Relaxed surfaces of Tb5Al4C6H2 (R3m)

Miller indices refer to the conventional cell with roughly a = 3.5 Å, c = 64.1 Å. A slab's termination, or an adsorbate's site, needn't be the most stable one. Unless it was free, the lattice is the bulk crystal's, which may come from another functional.

A (0 1 -1 11) slab (16 Al, 24 C, 8 H and 20 Tb atoms, net moment 1 μB), relaxed in r2SCAN with the first 31 atoms held:
68
Lattice="3.5402 0 0 1.7701 24.1809 0 0 0 25.4837" pbc="T T F"
Al 3.54 17.123 10.682
Tb 1.77 10.848 10.85
Tb 3.54 0.389 11.13
C 1.77 2.508 11.088
C 3.54 9.134 11.105
C 3.54 5.271 11.385
Tb 1.77 7.444 11.371
Tb 3.54 14.176 11.443
C 1.77 16.199 11.351
C 3.54 22.837 11.374
C 3.54 18.959 11.646
Tb 1.77 21.167 11.651
H 1.77 13.001 11.981
Al 1.77 4.409 12.086
Al 1.77 18.129 12.365
Al 1.77 1.979 13.119
H 1.77 10.83 13.15
Al 1.77 15.697 13.397
Tb 3.54 9.423 13.565
C 3.54 1.083 13.803
C 1.77 7.709 13.819
Tb 3.54 23.145 13.844
C 1.77 3.846 14.099
Tb 3.54 6.018 14.086
C 3.54 14.773 14.066
C 1.77 21.412 14.089
Tb 1.77 12.75 14.158
C 1.77 17.533 14.361
Tb 3.54 19.741 14.366
H 3.54 11.575 14.695
Al 3.54 2.984 14.801
H 1.77 13.843 7.403
Al 1.77 4.86 8.019
Tb 3.54 12.258 8.139
Al 1.77 18.578 8.274
Tb 1.77 1.79 8.436
C 3.54 3.969 8.426
C 1.77 10.669 8.458
Tb 3.54 8.895 8.614
C 3.54 17.644 8.67
C 3.54 0.189 8.756
C 1.77 6.69 8.831
Tb 1.77 15.634 8.752
Tb 3.54 22.619 8.892
C 1.77 20.385 9.094
H 3.54 14.411 9.225
Al 3.54 5.918 9.464
Al 3.54 19.639 9.739
H 3.54 12.277 10.346
Al 3.54 3.404 10.429
Al 3.54 16.699 15.043
Al 3.54 0.466 15.732
H 3.54 9.351 15.961
Al 3.54 14.196 16.017
Tb 1.77 7.913 16.33
C 3.54 23.838 16.371
C 3.54 6.156 16.472
Tb 1.77 21.698 16.579
C 1.77 13.371 16.686
C 3.54 19.889 16.737
C 3.54 2.365 16.786
Tb 1.77 4.58 16.78
Tb 3.54 11.355 16.874
C 3.54 16.085 17.034
Tb 1.77 18.333 17.051
Al 1.77 1.49 17.199
Al 1.77 15.237 17.46
H 1.77 10.152 17.695

A (0001) slab (4 Al, 6 C, 2 H and 5 Tb atoms), relaxed in r2SCAN with the first 9 atoms held:
17
Lattice="3.5402 0 0 -1.7701 3.0659 0 0 0 35.411" pbc="T T F"
Al 0 2.044 12.409
C 0 0 12.81
Tb 1.77 1.022 14.767
C 0 2.044 16.117
Tb 0 0 17.538
C 1.77 1.022 19.394
Al 0 2.044 19.87
Al 1.77 1.022 21.541
C 0 2.044 21.979
H 0 0 7.563
Tb 1.77 1.022 8.55
C 0 2.044 10.228
Al 0 0 10.742
Tb 0 0 23.889
C 1.77 1.022 25.27
Tb 0 2.044 26.665
H 0 0 27.757

A (10-11) slab (16 Al, 24 C, 8 H and 20 Tb atoms, net moment 0.5 μB), relaxed in r2SCAN with the first 25 atoms held:
68
Lattice="3.5402 0 0 -1.7701 21.4332 0 0 0 27.3266" pbc="T T F"
C 0 13.549 11.561
Al 0 11.442 11.662
C 0 7.694 11.841
Al 0 3.99 12.018
C 0 1.813 12.122
C 1.77 16.884 12.425
Al 1.77 13.161 12.603
C 1.77 11.016 12.706
Tb 1.77 6.394 12.926
Tb 1.77 0.115 13.226
H 0 19.382 13.329
Tb 0 15.561 13.512
Tb 0 9.21 13.815
C 0 4.488 14.04
Al 0 2.416 14.139
H 1.77 20.807 14.284
Tb 1.77 18.379 14.4
C 1.77 13.695 14.624
Al 1.77 11.588 14.724
C 1.77 7.84 14.903
Al 1.77 4.136 15.08
C 1.77 1.959 15.184
C 0 17.03 15.488
Al 0 13.307 15.666
C 0 11.162 15.768
Tb 0 8.973 7.831
H 1.77 20.129 8.035
Tb 1.77 17.95 8.234
Al 0 2.245 8.364
C 0 4.141 8.36
C 1.77 7.806 8.751
Al 1.77 11.383 8.867
C 1.77 13.31 8.887
Al 1.77 3.954 9.044
C 1.77 1.502 9.168
C 0 16.955 9.306
Al 0 13.075 9.563
Tb 0 6.249 9.71
C 0 10.737 9.671
Tb 1.77 21.285 9.905
H 1.77 19.107 10.125
Tb 1.77 15.389 10.321
Tb 1.77 9.046 10.818
Al 1.77 2.263 11.094
C 1.77 4.389 11.074
H 0 20.614 11.17
Tb 0 18.211 11.343
Tb 0 6.513 15.949
Tb 0 0.216 16.276
Tb 1.77 15.736 16.52
H 1.77 19.464 16.611
Tb 1.77 9.306 17.044
Al 1.77 2.523 17.103
C 1.77 4.591 17.132
H 0 21.095 17.493
C 0 13.999 17.665
Al 0 11.651 17.751
Tb 0 18.553 17.769
C 0 7.713 18.002
C 0 2.016 18.15
Al 0 4.135 18.118
C 1.77 11.416 18.434
Al 1.77 13.347 18.465
C 1.77 16.973 18.618
Tb 1.77 6.571 18.979
Tb 1.77 0.779 19.375
Tb 0 15.74 19.499
H 0 20.102 19.529
